Relaxed structures: Pm-3m Cu3Au(111) on Pnma Sr2Si(100)

2 cells of Cu3Au(111) on 1 of Sr2Si(100), with [10-1] along [010]; the film is strained by +4.8% and −2.8% in the plane and −0.6% along its normal. The learned potential PET-MAD placed the film on the substrate, for up to three pairs of terminations. DFT then relaxed up to 6 Å on each side of the interface, with the rest of the substrate held and the rest of the film rigid, and the same atoms of each slab alone.

The interface (12 Au, 36 Cu, 12 Si and 24 Sr atoms), relaxed in r2SCAN+rVV10:
84
Lattice="5.1204 0 0 0 9.5599 0 0 0 50.4" pbc="T T F"
Sr 1.281 7.679 7.657
Sr 1.278 3.753 8.15
Si 3.845 5.834 8.92
Si 1.282 0.947 9.343
Sr 3.843 8.96 10
Sr 3.846 3.102 10.981
Sr 1.287 6.441 11.325
Sr 1.279 0.728 12.495
Si 3.84 8.579 13.203
Si 1.28 3.799 13.26
Sr 3.84 5.524 14.025
Sr 3.84 1.676 15.099
Sr 1.28 7.883 15.409
Sr 1.28 4.036 16.484
Si 3.84 5.761 17.249
Si 1.28 0.981 17.305
Sr 3.84 8.816 18.07
Sr 3.84 3.103 19.145
Sr 1.28 6.456 19.454
Sr 1.28 0.744 20.529
Si 3.84 8.579 21.294
Si 1.28 3.799 21.351
Sr 3.84 5.524 22.115
Sr 3.84 1.676 23.19
Sr 1.28 7.883 23.5
Sr 1.28 4.036 24.574
Si 3.84 5.761 25.339
Si 1.28 0.981 25.396
Sr 3.837 8.846 26.159
Sr 3.86 2.98 27.112
Sr 1.2 6.484 27.353
Sr 1.421 0.712 28.816
Si 1.154 3.782 29.199
Si 3.995 8.673 29.318
Sr 3.635 5.646 29.706
Cu 0.815 7.704 30.302
Sr 3.929 2.256 31.007
Au 3.015 9.001 31.636
Au 0.939 4.453 31.694
Cu 0.476 9.229 32.127
Cu 2.001 6.749 32.27
Cu 4.608 6.866 32.261
Cu 1.39 1.886 32.395
Cu 3.445 4.778 32.482
Cu 4.583 0.704 34.093
Cu 2.087 0.484 34.177
Au 3.121 2.922 34.161
Cu 0.542 3.218 34.202
Cu 3.315 7.88 34.186
Cu 1.938 5.353 34.304
Au 0.743 7.813 34.312
Cu 4.613 5.451 34.373
Au 0.708 1.538 36.283
Cu 3.264 1.508 36.334
Cu 4.534 8.738 36.344
Cu 1.944 3.899 36.362
Cu 4.464 3.885 36.362
Cu 0.682 6.311 36.41
Au 3.232 6.334 36.352
Cu 1.977 8.716 36.383
Cu 0.68 0.014 38.469
Au 3.242 0.006 38.471
Cu 1.957 2.398 38.469
Cu 4.522 2.398 38.467
Au 0.682 4.786 38.471
Cu 3.241 4.794 38.469
Cu 1.961 7.178 38.467
Cu 4.517 7.178 38.469
Cu 1.949 0.893 40.581
Cu 4.532 0.891 40.583
Cu 0.682 3.252 40.592
Au 3.244 3.267 40.577
Cu 1.972 5.671 40.583
Cu 4.509 5.673 40.581
Au 0.683 8.047 40.577
Cu 3.242 8.032 40.592
Cu 1.926 4.182 42.649
Cu 4.556 4.182 42.648
Cu 1.996 8.962 42.648
Cu 4.486 8.962 42.649
Cu 3.243 1.654 42.656
Cu 0.683 6.434 42.656
Au 0.682 1.762 42.764
Au 3.242 6.542 42.764

The strained slab of Pm-3m Cu3Au(111) alone (12 Au and 36 Cu atoms), relaxed in r2SCAN+rVV10:
48
Lattice="5.1204 0 0 0 9.5599 0 0 0 24" pbc="T T F"
Au 0.674 4.57 6.663
Cu 3.235 4.68 6.745
Au 3.235 9.35 6.664
Cu 0.674 9.468 6.745
Cu 1.923 2.16 6.75
Cu 4.548 2.159 6.751
Cu 1.989 6.936 6.75
Cu 4.481 6.936 6.75
Cu 1.96 0.667 8.817
Cu 4.509 0.667 8.817
Cu 0.674 3.065 8.812
Au 3.235 3.067 8.816
Cu 1.949 5.446 8.816
Cu 4.52 5.446 8.817
Au 0.675 7.848 8.813
Cu 3.235 7.844 8.811
Au 0.674 1.539 10.935
Cu 3.234 1.536 10.939
Cu 1.955 3.93 10.939
Cu 4.513 3.93 10.939
Cu 0.674 6.318 10.938
Au 3.234 6.319 10.935
Cu 1.953 8.71 10.938
Cu 4.516 8.709 10.938
Cu 0.674 0.018 13.058
Au 3.235 0.01 13.06
Cu 1.95 2.401 13.057
Cu 4.515 2.402 13.056
Au 0.675 4.79 13.06
Cu 3.234 4.798 13.058
Cu 1.955 7.181 13.056
Cu 4.511 7.181 13.057
Cu 1.942 0.896 15.17
Cu 4.526 0.895 15.171
Cu 0.675 3.255 15.181
Au 3.237 3.271 15.166
Cu 1.965 5.675 15.171
Cu 4.503 5.676 15.17
Cu 3.235 8.035 15.181
Au 0.677 8.05 15.166
Cu 3.236 1.658 17.245
Cu 1.919 4.186 17.237
Cu 4.55 4.186 17.237
Cu 0.676 6.438 17.245
Cu 1.99 8.966 17.237
Cu 4.479 8.966 17.237
Au 0.675 1.766 17.353
Au 3.235 6.546 17.353
